Relaxed structures: PtTe

Films of PtTe with (101) faces were cut to different thicknesses. Each has the bulk's composition, and bare surfaces. The in-plane lattice was held at the bulk's, and all atoms relaxed.

PtTe (P42/mmc), relaxed in r2SCAN:
{"group": "P4_2/mmc", "cell": {"a": 3.95, "c": 6.814}, "sites": [["Pt", "2c", 0, 0.5, 0], ["Te", "2e", 0, 0, 0.25]]}

The (101) surface of PtTe (P42/mmc), 3.4 Å film, relaxed in r2SCAN:
4
Lattice="7.8757 0 0 0 3.9502 0 0 0 14.7007" pbc="T T F"
Te 4.317 0 6.744
Pt 1.936 0 7.35
Pt 5.874 1.975 7.35
Te 7.431 0 7.957

The (101) surface of PtTe (P42/mmc), 6.8 Å film, relaxed in r2SCAN:
8
Lattice="7.8757 0 0 0 3.9502 0 0 0 18.1022" pbc="T T F"
Te 3.956 0 6.587
Pt 5.571 1.975 7.187
Te 7.169 0 7.663
Pt 1.872 0 8.018
Pt 7.875 0 10.084
Te 2.578 0 10.439
Pt 4.176 1.975 10.915
Te 5.791 0 11.515

The (101) surface of PtTe (P42/mmc), 10.2 Å film, relaxed in r2SCAN:
12
Lattice="7.8757 0 0 0 3.9502 0 0 0 21.5036" pbc="T T F"
Te 4.183 0 6.593
Pt 1.822 0 7.522
Pt 5.616 1.975 7.542
Te 7.178 0 8.196
Te 2.377 0 9.953
Pt 7.811 0 10.752
Pt 3.873 1.975 10.752
Te 5.369 0 11.55
Te 0.568 0 13.308
Pt 5.923 0 13.981
Pt 2.13 1.975 13.961
Te 3.563 0 14.91

The (101) surface of PtTe (P42/mmc), 13.6 Å film, relaxed in r2SCAN:
16
Lattice="7.8757 0 0 0 3.9502 0 0 0 24.9051" pbc="T T F"
Te 4.138 0 6.655
Pt 1.742 0 7.481
Pt 5.529 1.975 7.675
Te 7.134 0 8.252
Te 2.388 0 9.896
Pt 3.949 1.975 10.53
Pt 7.826 0 10.776
Te 5.344 0 11.545
Te 0.4 0 13.36
Pt 5.794 0 14.129
Pt 1.795 1.975 14.375
Te 3.356 0 15.009
Te 6.486 0 16.654
Pt 0.215 1.975 17.23
Pt 4.003 0 17.424
Te 1.606 0 18.25
